Relaxed structures from a DFT study of the intrinsic stacking fault on (111) in a random zinc-blende In0.5Al0.5P alloy

They can include metastable forms and reference structures, such as a clean host or a free molecule. Learned potentials proposed many of the starting structures, and made any amorphous part.

The alloy (36 Al, 36 In and 72 P atoms), relaxed in r2SCAN:
144
Lattice="12.0586 -6.9621 0 0 13.9241 0 0 -2.3207 19.7138" pbc="T T T"
In 9.975 -5.779 0.399
Al 8.051 -2.291 0.371
Al 12.009 -2.284 0.43
Al 9.949 1.149 0.372
In 2.03 1.247 0.392
Al 6.118 1.155 0.445
Al 8.026 4.572 0.444
In 11.963 4.616 0.385
Al 4.071 4.654 0.393
In 2.051 8.079 0.387
In 6.082 8.073 0.408
In 4.121 -2.307 0.474
P 9.922 1.225 2.744
P 7.905 -2.431 2.783
P 12.025 -2.309 2.789
P 6.178 1.044 2.835
P 4.191 4.726 2.772
P 9.859 -5.856 2.944
P 2.003 1.194 2.896
P 8.049 4.623 2.862
P 11.917 4.767 2.923
P 2.165 8.247 2.911
P 4.15 -2.37 3.012
P 6.048 8.105 2.974
In 4.123 2.326 3.642
Al 8.029 2.327 3.635
In 12.027 2.341 3.625
In 2.062 5.822 3.642
Al 6.118 5.815 3.644
Al 7.977 -4.642 3.721
Al 6.085 -1.194 3.727
In 9.935 -1.157 3.653
Al 9.95 5.821 3.722
Al 4.122 9.296 3.74
In 11.963 -4.663 3.753
In 2.031 -1.166 3.757
P 8.068 2.177 6.018
P 6.191 5.821 6.022
P 8.029 -4.614 6.134
P 10.029 5.924 6.116
P 0.009 9.265 6.138
P 4.15 9.371 6.109
P 9.891 -1.253 6.208
P 6.042 -1.177 6.154
P 4.031 2.199 6.173
P 2.021 5.783 6.164
P 11.913 -4.697 6.298
P 2.016 -0.991 6.29
Al 6.085 -3.465 6.933
Al 7.992 -0.015 6.946
Al 8.05 7.025 6.897
Al 12.014 -6.973 6.988
Al 9.98 -3.502 6.979
In 11.982 -0.052 7.035
Al 4.087 -0.015 6.984
In 6.075 3.45 6.96
In 10.027 3.512 6.969
In 4.115 6.972 6.954
In 2.035 10.494 6.99
In 1.992 3.425 7.051
P 6.048 -3.609 9.317
P 10.149 -3.416 9.347
P 8.019 0.181 9.34
P 7.93 6.994 9.288
P 12.046 -7.132 9.356
P 4.168 0.071 9.369
P 5.92 3.44 9.501
P 10.124 3.426 9.515
P 4.116 6.894 9.498
P 1.893 10.466 9.515
P 11.924 -0.038 9.577
P 2.017 3.628 9.585
In 10.036 -5.817 10.188
In 4.041 -2.327 10.225
In 8.043 -2.246 10.181
In 2.004 1.146 10.231
Al 6.036 8.09 10.206
Al 12.04 -2.297 10.258
Al 6.065 1.204 10.26
Al 9.991 1.177 10.273
In 8.018 4.637 10.28
Al 12.022 4.608 10.328
Al 4.05 4.659 10.313
In 2.015 8.075 10.344
P 12.042 -2.296 12.624
P 5.994 8.054 12.609
P 10.107 -5.881 12.728
P 8.008 -2.168 12.724
P 6.117 1.231 12.679
P 9.919 1.23 12.668
P 4.172 4.701 12.701
P 3.918 -2.377 12.756
P 1.881 1.084 12.771
P 8.054 4.529 12.818
P 12.01 4.605 12.76
P 2.134 8.156 12.886
In 4.039 0.018 13.542
Al 8.028 0.058 13.549
In 12.004 0.057 13.55
Al 10.02 3.441 13.542
In 2.051 3.515 13.513
Al 6.064 3.478 13.537
Al 1.973 10.452 13.517
Al 12.011 -7.016 13.556
In 6.025 -3.514 13.567
In 10.02 -3.484 13.573
In 8.033 6.915 13.639
Al 4.103 6.952 13.554
P 11.914 -6.853 15.944
P 9.889 3.37 15.944
P 6.044 3.566 15.941
P 2.006 10.489 15.882
P 8.115 -0.114 15.96
P 2.111 3.641 16.047
P 4.197 6.921 15.969
P 6.176 -3.601 16.106
P 9.939 -3.56 16.116
P 4.046 0.035 16.064
P 11.921 0.076 16.09
P 8.069 6.902 16.198
In 11.958 4.648 16.743
Al 9.95 1.141 16.832
Al 8.017 4.584 16.804
Al 4.11 4.67 16.788
In 2.063 8.118 16.764
Al 9.995 -5.799 16.887
In 4.088 -2.355 16.852
Al 8.049 -2.352 16.874
In 12.004 -2.312 16.92
In 1.97 1.239 16.86
In 6.12 1.192 16.901
Al 6.109 8.068 16.861
P 6.173 -5.788 19.227
P 9.886 1.063 19.232
P 8.05 4.43 19.191
P 4.07 4.521 19.168
P 10.048 -5.679 19.283
P 8.021 -2.331 19.284
P 12.051 4.674 19.257
P 2.045 8.151 19.296
P 4.16 -2.229 19.381
P 1.994 1.364 19.406
P 11.921 -2.339 19.457
P 6.042 1.128 19.46

The alloy (36 Al, 36 In and 72 P atoms), relaxed in r2SCAN:
144
Lattice="12.0586 -6.9621 0 0 13.9241 0 2.0098 1.1603 19.7127" pbc="T T T"
Al 8.051 -2.293 0.365
Al 12.012 -2.277 0.427
Al 9.952 1.148 0.375
In 2.028 1.246 0.394
Al 6.121 1.16 0.444
Al 8.018 4.569 0.446
In 11.959 4.624 0.38
Al 4.074 4.65 0.396
In 2.04 8.079 0.391
In 6.082 8.082 0.413
In 9.982 8.144 0.391
In 4.131 -2.31 0.479
P 7.901 -2.435 2.776
P 12.028 -2.303 2.787
P 6.179 1.043 2.833
P 9.924 1.223 2.75
P 4.192 4.721 2.775
P 2.004 1.194 2.897
P 8.045 4.618 2.867
P 11.911 4.763 2.918
P 9.857 8.066 2.934
P 2.161 8.244 2.915
P 6.046 8.103 2.979
P 4.15 11.549 3.016
In 9.931 -1.162 3.649
In 4.127 2.324 3.647
Al 8.027 2.322 3.643
In 12.028 2.341 3.638
In 11.958 -4.662 3.735
Al 6.085 -1.194 3.726
In 2.068 5.822 3.651
Al 6.116 5.812 3.65
Al 9.949 5.823 3.719
Al 4.118 9.29 3.743
Al 7.977 9.282 3.717
In 2.025 12.754 3.745
P 8.061 2.172 6.028
P 6.194 5.821 6.03
P 10.034 5.932 6.112
P 8.028 9.315 6.129
P 4.147 9.366 6.112
P 9.883 -1.257 6.204
P 6.039 -1.172 6.153
P 4.041 2.203 6.178
P 12.078 2.306 6.154
P 2.037 5.786 6.175
P 11.904 -4.69 6.275
P 2.004 12.937 6.273
In 10.022 3.516 6.949
Al 8.054 7.031 6.892
Al 6.08 10.463 6.92
Al 9.978 -3.503 6.98
In 11.979 -0.065 7.02
Al 4.07 -0.019 6.967
Al 7.991 -0.022 6.962
In 1.985 3.414 7.025
In 6.079 3.457 6.989
In 4.13 6.974 6.988
Al 12.015 6.97 6.985
In 2.049 10.508 7.002
P 4.134 0.057 9.345
P 7.938 7.004 9.28
P 6.039 10.317 9.299
P 10.151 -3.431 9.351
P 8.017 0.157 9.365
P 12.055 6.825 9.357
P 5.926 3.448 9.54
P 10.118 3.431 9.489
P 4.135 6.897 9.543
P 1.917 10.492 9.531
P 11.91 -0.068 9.559
P 1.997 3.601 9.551
In 8.04 -2.288 10.193
Al 6.026 1.176 10.219
Al 6.071 8.118 10.227
In 10.034 8.103 10.221
Al 12.043 -2.325 10.266
In 2.013 1.15 10.297
Al 10.003 1.185 10.251
Al 3.999 4.636 10.303
Al 12.016 4.629 10.272
In 8.038 4.663 10.298
In 1.986 8.077 10.283
In 4.073 11.608 10.279
P 12.106 -2.413 12.642
P 5.912 1.095 12.603
P 10.004 1.309 12.634
P 6.198 8.193 12.64
P 7.991 -2.387 12.739
P 3.89 4.585 12.677
P 11.942 4.716 12.667
P 8.119 4.73 12.849
P 10.065 7.987 12.773
P 2.01 8.148 12.799
P 4.158 11.646 12.835
P 1.968 1.107 12.875
Al 4.015 0.003 13.514
Al 1.963 3.451 13.524
In 6.007 3.468 13.511
Al 10.058 3.52 13.549
In 4.114 6.983 13.528
In 10.064 -3.554 13.627
In 8.012 0.011 13.551
In 11.991 -0.028 13.557
Al 12.018 6.913 13.566
Al 8.072 6.995 13.568
Al 6.089 10.419 13.568
In 1.975 10.54 13.57
P 4.041 0.044 15.878
P 1.868 3.607 15.919
P 10.139 3.355 15.96
P 6.038 3.498 16.04
P 11.89 6.851 15.963
P 8.053 7.07 15.964
P 6.192 10.392 15.978
P 8.18 -0.103 16.092
P 11.934 -0.085 16.105
P 4.142 7.108 16.06
P 1.881 10.539 16.108
P 10.089 -3.544 16.19
In 1.92 1.176 16.711
Al 8.119 -2.372 16.833
Al 11.96 4.622 16.845
Al 10.028 8.074 16.825
Al 6.119 8.153 16.819
In 4.079 11.607 16.787
Al 12.008 -2.316 16.884
In 6.103 1.127 16.874
Al 10.057 1.127 16.88
In 3.981 4.71 16.867
In 8.122 4.666 16.864
In 1.955 8.129 16.885
P 8.185 -2.304 19.206
P 2.007 1.197 19.234
P 11.892 4.545 19.241
P 10.058 7.913 19.205
P 6.077 8.005 19.19
P 12.063 -2.197 19.28
P 10.033 1.15 19.288
P 4.056 11.636 19.313
P 13.929 1.143 19.433
P 6.172 1.252 19.395
P 8.049 4.607 19.437
P 4.006 4.844 19.409

The alloy (36 Al, 36 In and 72 P atoms), relaxed in r2SCAN:
144
Lattice="12.0586 -6.9621 0 0 13.9241 0 -2.0098 1.1603 19.715" pbc="T T T"
Al 8.052 -2.293 0.368
Al 12.008 -2.282 0.43
In 2.029 1.243 0.39
Al 6.117 1.157 0.444
Al 9.95 1.152 0.376
Al 8.025 4.564 0.444
In 11.952 4.622 0.387
Al 4.075 4.654 0.39
In 2.05 8.073 0.39
In 6.073 8.079 0.403
In 9.982 8.149 0.399
In 4.129 -2.301 0.473
P 9.922 1.223 2.748
P 7.906 -2.433 2.778
P 6.179 1.044 2.836
P -0.033 4.653 2.79
P 4.197 4.724 2.769
P 2.004 1.192 2.892
P 8.051 4.616 2.863
P 9.864 8.067 2.945
P 2.165 8.242 2.915
P -0.146 11.725 2.925
P 4.15 -2.37 3.012
P 6.049 8.105 2.967
In 4.122 2.326 3.641
Al 8.031 2.323 3.645
In 2.068 5.817 3.64
Al 6.121 5.817 3.64
In -0.033 9.3 3.632
Al 6.087 -1.196 3.725
In 9.935 -1.16 3.656
Al 9.949 5.82 3.725
Al 4.124 9.293 3.734
Al 7.979 9.282 3.714
In 2.026 -1.166 3.753
In -0.092 2.299 3.751
P 8.068 2.176 6.032
P 6.198 5.83 6.018
P 8.027 -4.609 6.126
P 10.028 5.928 6.119
P 0.002 9.264 6.147
P 4.153 9.369 6.1
P 9.888 -1.254 6.212
P 6.042 -1.177 6.151
P 4.024 2.202 6.173
P 2.031 5.784 6.162
P 2.002 -0.985 6.286
P -0.142 2.272 6.293
Al 6.083 -3.466 6.93
In 6.069 3.459 6.946
Al 8.056 7.037 6.897
Al 9.981 -3.508 6.974
Al 4.079 -0.02 6.967
Al 7.989 -0.021 6.959
In 10.024 3.52 6.986
In -0.07 6.9 7.03
In 4.123 6.973 6.959
In 2.041 10.496 6.965
Al -0.057 13.927 7
In 1.99 3.432 7.062
P 10.153 -3.438 9.34
P 4.163 0.053 9.346
P 7.942 7.014 9.287
P 6.046 10.304 9.315
P 8.017 0.161 9.359
P -0.031 13.78 9.375
P 10.123 3.442 9.539
P 5.909 3.453 9.484
P 4.128 6.893 9.505
P 1.909 10.47 9.484
P 2.01 3.631 9.6
P -0.121 6.903 9.57
In 4.048 -2.336 10.233
In 8.049 -2.283 10.183
In 2.019 1.143 10.22
Al 6.042 1.213 10.217
Al 10.01 1.17 10.243
Al 6.047 8.087 10.225
Al -0.039 4.645 10.281
Al 4.041 4.662 10.331
In 7.997 4.66 10.269
In 2.021 8.086 10.312
In 10.02 8.117 10.278
Al -0.001 11.582 10.304
P 10.029 1.194 12.614
P 6.006 1.303 12.609
P 6.062 7.997 12.639
P 8.098 -2.392 12.725
P -0.148 4.568 12.659
P 4.109 4.715 12.73
P 0.123 11.647 12.712
P 1.897 1.085 12.754
P 7.928 4.726 12.806
P 2.159 8.172 12.843
P 3.989 11.526 12.771
P 9.999 8.084 12.86
Al 10.008 -3.515 13.549
In 1.996 3.5 13.505
Al 6.02 3.509 13.547
In 10.043 3.546 13.546
In 0.014 6.968 13.522
Al 4.099 6.971 13.543
Al -0.036 13.902 13.518
In 4.034 -0.001 13.574
In 7.998 0.009 13.558
Al 7.986 6.953 13.571
In 6.054 10.342 13.629
Al 2.051 10.446 13.579
P 9.912 -3.362 15.938
P 0 0.024 15.882
P 4.057 7.058 15.947
P 6.102 3.349 15.958
P 2.02 3.52 16.036
P 7.862 6.868 15.965
P 2.16 10.413 15.987
P 4.172 -0.102 16.111
P 7.922 -0.074 16.104
P 9.927 3.556 16.088
P 0.089 7.109 16.053
P 6.066 10.371 16.194
In 9.953 8.133 16.728
In 2.074 1.132 16.843
Al 7.94 4.618 16.813
Al 2.096 8.149 16.772
Al 6.007 8.072 16.846
In 0.044 11.6 16.812
Al 4.098 11.553 16.839
Al 7.986 -2.315 16.878
Al 6.042 1.13 16.891
In 9.988 1.168 16.92
In -0.04 4.717 16.877
In 4.104 4.668 16.88
P 10.042 -5.768 19.246
P 4.165 -2.304 19.211
P 7.875 4.543 19.221
P 6.039 7.914 19.22
P 2.057 8 19.157
P 8.039 -2.196 19.277
P 6.014 1.15 19.296
P 0.031 11.635 19.331
P 2.151 1.256 19.374
P 4.03 4.607 19.446
P -0.015 4.844 19.417
P 9.909 1.143 19.458

The alloy (36 Al, 36 In and 72 P atoms), relaxed in r2SCAN:
144
Lattice="12.0586 -6.9621 0 0 13.9241 0 2.0098 1.1603 19.7126" pbc="T T T"
In 4.114 -2.307 0.448
Al 8.046 -2.291 0.388
Al 12.012 -2.279 0.39
Al 9.952 1.146 0.352
In 2.036 1.247 0.38
Al 4.081 4.644 0.414
Al 8.02 4.576 0.419
In 11.952 4.629 0.427
In 2.026 8.072 0.409
In 6.067 8.073 0.405
In 9.974 8.151 0.42
Al 6.126 1.166 0.453
P 9.928 1.221 2.73
P 7.905 -2.431 2.795
P 12.03 -2.304 2.755
P 6.183 1.048 2.84
P 8.048 4.623 2.846
P 4.2 4.717 2.79
P 2.013 1.195 2.886
P 2.156 8.239 2.928
P 11.914 4.764 2.958
P 6.045 8.104 2.972
P 9.858 8.073 2.96
P 4.148 11.554 2.992
In 9.944 -1.159 3.643
Al 8.037 2.328 3.628
In 12.02 2.333 3.649
In 2.063 5.811 3.644
Al 6.124 5.816 3.649
In 11.972 -4.654 3.73
Al 6.08 -1.194 3.725
In 4.128 2.319 3.661
Al 9.941 5.824 3.731
Al 4.119 9.297 3.73
Al 7.971 9.283 3.73
In 2.038 12.762 3.755
P 8.072 2.177 6.011
P 6.199 5.827 6.027
P 10.023 5.931 6.126
P 8.02 9.314 6.144
P 4.146 9.374 6.096
P 9.896 -1.257 6.196
P 6.035 -1.175 6.154
P 4.04 2.197 6.194
P 12.063 2.295 6.164
P 2.024 5.775 6.167
P 11.921 -4.685 6.27
P 2.016 12.94 6.285
Al 7.996 -0.02 6.931
In 4.117 6.977 6.947
Al 8.049 7.034 6.918
Al 6.071 10.463 6.935
Al 9.986 -3.507 6.962
In 11.984 -0.07 7.048
Al 4.083 -0.019 7.001
In 6.088 3.457 6.965
In 10.02 3.517 6.974
Al 12.015 6.972 6.97
In 2.04 10.501 6.982
In 1.996 3.418 7.06
P 10.165 -3.434 9.325
P 8.032 0.16 9.322
P 12.052 6.829 9.335
P 7.932 7.012 9.316
P 6.022 10.322 9.321
P 4.162 0.061 9.393
P 10.116 3.433 9.521
P 5.946 3.452 9.508
P 4.116 6.903 9.491
P 1.901 10.481 9.504
P 11.93 -0.073 9.594
P 2.026 3.609 9.596
In 8.053 -2.279 10.139
Al 6.079 1.198 10.22
Al 10.004 1.168 10.242
Al 6.025 8.107 10.22
In 10.045 8.112 10.219
Al 12.045 -2.34 10.274
In 2.008 1.141 10.28
Al 12.025 4.64 10.259
Al 4.053 4.663 10.286
In 8.03 4.662 10.32
In 2.004 8.087 10.307
In 4.031 11.599 10.286
P 12.036 -2.488 12.641
P 6.166 1.222 12.604
P 9.94 1.222 12.613
P 12.017 4.784 12.644
P 5.941 8.08 12.627
P 8.031 -2.365 12.662
P 4.162 4.714 12.651
P 1.916 1.076 12.84
P 10.123 8.047 12.77
P 2.069 8.181 12.832
P 3.895 11.543 12.838
P 8.068 4.701 12.876
In 6.02 -1.146 13.539
In 4.055 2.324 13.487
Al 8.065 2.372 13.505
In 11.997 2.402 13.538
In 2.007 5.745 13.524
Al 6.063 5.853 13.514
Al 12.02 -4.686 13.571
In 10.055 -1.153 13.56
Al 10.079 5.818 13.564
In 8.021 9.214 13.587
Al 4.046 9.25 13.555
Al 1.928 12.721 13.554
P 8.191 2.285 15.894
P 6.067 5.922 15.903
P 4.131 9.158 15.943
P 1.874 12.646 15.938
P 11.883 -4.538 15.973
P 4.05 2.309 16.022
P 10.168 5.894 15.956
P 6.179 -1.248 16.068
P 10.046 -1.134 16.122
P 11.914 2.386 16.092
P 1.844 5.709 16.055
P 8.057 9.276 16.148
In 1.907 1.152 16.746
Al 11.987 4.641 16.841
In 8.103 4.664 16.83
In 1.963 8.119 16.844
Al 6.081 8.11 16.815
Al 10.041 8.113 16.813
In 4.023 11.558 16.79
Al 8.119 -2.353 16.853
Al 11.968 -2.317 16.879
Al 10.038 1.145 16.872
In 6.141 1.151 16.855
In 4.031 4.71 16.859
P 8.192 -2.306 19.226
P 11.907 4.552 19.24
P 10.063 7.93 19.2
P 6.051 7.988 19.197
P 12.041 -2.2 19.282
P 10.022 1.143 19.288
P 1.996 1.195 19.272
P 4.022 11.625 19.322
P 13.928 1.145 19.401
P 6.189 1.265 19.383
P 8.044 4.605 19.415
P 4.027 4.85 19.403

The alloy (36 Al, 36 In and 72 P atoms), relaxed in r2SCAN:
144
Lattice="12.0586 -6.9621 0 0 13.9241 0 -2.0098 1.1603 19.7129" pbc="T T T"
Al 8.038 -2.293 0.374
Al 12.009 -2.279 0.41
In 2.044 1.237 0.402
Al 6.122 1.151 0.436
Al 9.952 1.157 0.367
Al 8.033 4.573 0.427
In 11.94 4.623 0.416
Al 4.076 4.653 0.412
In 2.03 8.077 0.392
In 6.063 8.091 0.416
In 9.974 8.148 0.406
In 4.123 -2.3 0.453
P 9.926 1.227 2.739
P 7.898 -2.434 2.785
P 6.179 1.041 2.828
P -0.031 4.66 2.772
P 4.193 4.725 2.79
P 2.012 1.195 2.901
P 8.055 4.623 2.85
P 2.153 8.242 2.917
P 4.149 -2.368 2.994
P 6.045 8.11 2.978
P 9.859 8.07 2.952
P -0.152 11.723 2.951
In 9.936 -1.16 3.641
Al 8.032 2.328 3.627
Al 6.126 5.818 3.641
Al 6.08 -1.194 3.725
In -0.092 2.306 3.738
In 4.131 2.323 3.654
In 2.06 5.819 3.652
Al 9.943 5.825 3.739
In -0.038 9.296 3.653
Al 4.113 9.298 3.727
Al 7.976 9.283 3.728
In 2.031 -1.167 3.751
P 8.077 2.179 6.009
P 6.206 5.828 6.02
P 8.028 -4.61 6.143
P 10.026 5.931 6.134
P 4.142 9.374 6.092
P 9.897 -1.26 6.198
P 6.042 -1.177 6.15
P 4.04 2.198 6.185
P 2.02 5.781 6.175
P 0.008 9.257 6.168
P 2.013 -0.983 6.282
P -0.138 2.275 6.28
Al 6.072 -3.467 6.923
Al 8.001 -0.018 6.928
In 4.123 6.974 6.937
Al 8.051 7.038 6.923
Al 9.988 -3.507 6.978
Al 4.086 -0.022 6.983
In 6.088 3.456 6.953
In 10.025 3.516 6.984
In 2.038 10.506 6.984
Al -0.045 13.932 6.983
In 1.998 3.421 7.057
In -0.082 6.895 7.062
P 10.161 -3.431 9.347
P 8.039 0.167 9.317
P 7.928 7.016 9.323
P 6.019 10.306 9.305
P 4.168 0.051 9.368
P -0.012 13.792 9.352
P 5.938 3.443 9.491
P 10.121 3.439 9.536
P 4.12 6.892 9.478
P 1.896 10.49 9.505
P 2.024 3.61 9.594
P -0.138 6.898 9.614
In 8.032 -2.273 10.121
Al 6.077 1.191 10.2
Al 6.014 8.1 10.228
In 10.039 8.112 10.246
In 4.042 -2.333 10.267
In 2.025 1.136 10.256
Al 9.994 1.181 10.277
Al -0.009 4.629 10.29
Al 4.055 4.655 10.283
In 8.016 4.655 10.299
In 2.017 8.089 10.277
Al -0.029 11.608 10.293
P 7.988 -2.35 12.639
P 6.163 1.206 12.579
P 4.178 4.7 12.65
P 5.92 8.071 12.642
P 9.92 1.243 12.661
P -0.001 4.483 12.661
P -0.024 11.749 12.692
P 1.954 1.064 12.806
P 8.046 4.689 12.843
P 10.116 8.044 12.807
P 2.103 8.184 12.791
P 3.923 11.533 12.812
In 10.025 -1.17 13.513
Al 0.011 2.252 13.529
In 4.078 2.313 13.493
Al 8.004 2.381 13.534
In 2.047 5.765 13.518
Al 6.065 5.846 13.531
In -0.022 9.336 13.524
Al 1.991 12.724 13.549
In 6.002 -1.128 13.588
Al 10.041 5.788 13.556
In 7.988 9.238 13.564
Al 4.043 9.267 13.59
P 0.02 2.317 15.904
P 7.902 2.377 15.947
P 9.942 5.699 15.936
P 6.133 5.911 15.932
P 2.147 12.656 15.927
P 9.884 -1.232 16.049
P 4.18 2.293 16.031
P 2.053 5.885 16.049
P 4.053 9.273 16.013
P 7.862 -4.539 16.112
P 6.023 -1.126 16.139
P 0.081 9.165 16.064
In 2.083 1.122 16.805
Al 7.97 4.631 16.77
Al 2.081 8.122 16.805
Al 5.995 8.114 16.83
In 9.976 8.119 16.76
In 0.02 11.583 16.813
Al 4.082 11.562 16.795
Al 7.951 -2.294 16.899
Al 6.054 1.15 16.879
In 9.962 1.165 16.872
In -0.019 4.682 16.877
In 4.115 4.672 16.908
P 4.161 -2.305 19.184
P 7.884 4.543 19.193
P 6.024 7.928 19.212
P 2.046 8.001 19.192
P 10.048 -5.769 19.281
P 8.023 -2.192 19.297
P 6.022 1.145 19.292
P 2.158 1.256 19.345
P 0.011 11.641 19.337
P 9.898 1.146 19.422
P -0.003 4.837 19.419
P 4.033 4.607 19.469

The alloy (36 Al, 36 In and 72 P atoms), relaxed in r2SCAN:
144
Lattice="12.0586 -6.9621 0 0 13.9241 0 0 -2.3207 19.7119" pbc="T T T"
In 9.964 -5.765 0.401
Al 8.048 -2.305 0.369
Al 12.012 -2.294 0.403
Al 9.952 1.144 0.374
Al 6.117 1.151 0.445
In 2.044 1.252 0.395
Al 8.025 4.593 0.434
In 11.955 4.628 0.415
Al 4.07 4.65 0.41
In 2.034 8.077 0.396
In 6.08 8.085 0.412
In 4.122 -2.306 0.458
P 9.929 1.221 2.746
P 7.905 -2.44 2.782
P 12.028 -2.314 2.765
P 6.178 1.04 2.836
P 4.187 4.719 2.789
P 9.854 -5.853 2.947
P 2.016 1.194 2.897
P 8.049 4.629 2.855
P 2.153 8.241 2.921
P 4.152 -2.372 2.997
P 11.914 4.763 2.952
P 6.047 8.107 2.977
In 9.94 -1.166 3.641
Al 8.033 2.328 3.625
In 2.056 5.816 3.647
Al 6.118 5.817 3.643
In 11.968 -4.663 3.734
Al 7.974 -4.643 3.732
Al 6.085 -1.199 3.724
In 4.13 2.322 3.663
In 12.022 2.336 3.657
Al 9.945 5.826 3.731
Al 4.114 9.296 3.73
In 2.037 -1.167 3.753
P 8.074 2.181 6.008
P 6.195 5.83 6.021
P 8.026 -4.608 6.145
P 10.026 5.934 6.125
P 4.14 9.377 6.097
P 9.896 -1.257 6.197
P 6.039 -1.178 6.151
P 4.038 2.202 6.194
P 2.02 5.783 6.17
P 0.005 9.26 6.173
P 11.921 -4.688 6.275
P 2.018 -0.985 6.285
Al 6.071 -3.467 6.932
Al 7.996 -0.019 6.926
In 4.117 6.98 6.945
Al 8.047 7.034 6.911
Al 12.017 -6.957 6.975
Al 9.991 -3.505 6.968
Al 4.087 -0.018 6.992
In 6.089 3.459 6.957
In 10.021 3.521 6.982
In 2.035 10.504 6.997
In 11.98 -0.069 7.059
In 1.993 3.425 7.059
P 12.055 -7.102 9.34
P 6.02 -3.617 9.317
P 10.171 -3.431 9.333
P 8.028 0.16 9.315
P 7.927 7.007 9.306
P 4.167 0.057 9.38
P 5.943 3.447 9.496
P 10.114 3.438 9.532
P 4.116 6.902 9.487
P 1.89 10.482 9.523
P 11.923 -0.072 9.609
P 2.023 3.617 9.596
In 8.047 -2.281 10.119
In 10.04 -5.817 10.203
Al 6.077 1.199 10.216
Al 9.991 1.171 10.244
Al 6.026 8.093 10.228
In 4.035 -2.329 10.272
Al 12.047 -2.337 10.302
In 2.017 1.145 10.256
Al 12.018 4.646 10.298
Al 4.058 4.662 10.276
In 8.018 4.661 10.316
In 2.006 8.081 10.31
P 8.017 -2.365 12.637
P 6.162 1.227 12.603
P 9.913 1.228 12.613
P 4.18 4.71 12.636
P 5.948 8.058 12.642
P 10.115 -5.879 12.749
P 12.043 -2.483 12.681
P 12.008 4.796 12.7
P 3.908 -2.38 12.818
P 1.936 1.082 12.807
P 2.083 8.171 12.834
P 8.048 4.703 12.867
Al 12.029 -4.72 13.538
Al 1.964 -1.181 13.54
In 10.025 -1.152 13.546
In 6.023 -1.138 13.535
In 4.058 2.33 13.493
Al 8.044 2.387 13.522
In 11.994 2.377 13.509
In 2.047 5.733 13.541
Al 4.063 9.257 13.54
In 8.023 -4.701 13.571
Al 6.054 5.835 13.568
Al 10.03 5.834 13.582
P 11.893 -4.712 15.922
P 2.019 -1.183 15.913
P 8.148 2.41 15.926
P 4.186 9.182 15.922
P 11.924 2.222 16.049
P 4.078 2.422 16.031
P 6.045 5.811 15.995
P 9.888 5.908 15.979
P 8.031 -4.619 16.127
P 6.187 -1.177 16.062
P 9.923 -1.099 16.098
P 2.105 5.663 16.08
Al 9.979 -5.784 16.838
In 4.092 -2.359 16.815
In 1.985 1.21 16.822
Al 4.103 4.642 16.825
Al 8.016 4.643 16.761
In 11.965 4.657 16.78
In 2.047 8.097 16.788
Al 6.099 8.081 16.812
In 11.996 -2.354 16.885
Al 8.053 -2.346 16.902
In 6.123 1.203 16.921
Al 9.963 1.159 16.851
P 6.173 -5.788 19.193
P 4.066 4.52 19.206
P 8.044 4.455 19.163
P 10.042 -5.675 19.251
P 8.023 -2.346 19.31
P 9.886 1.067 19.251
P 12.05 4.688 19.295
P 2.029 8.155 19.321
P 11.915 -2.35 19.432
P 4.163 -2.228 19.354
P 2.006 1.362 19.378
P 6.042 1.13 19.478
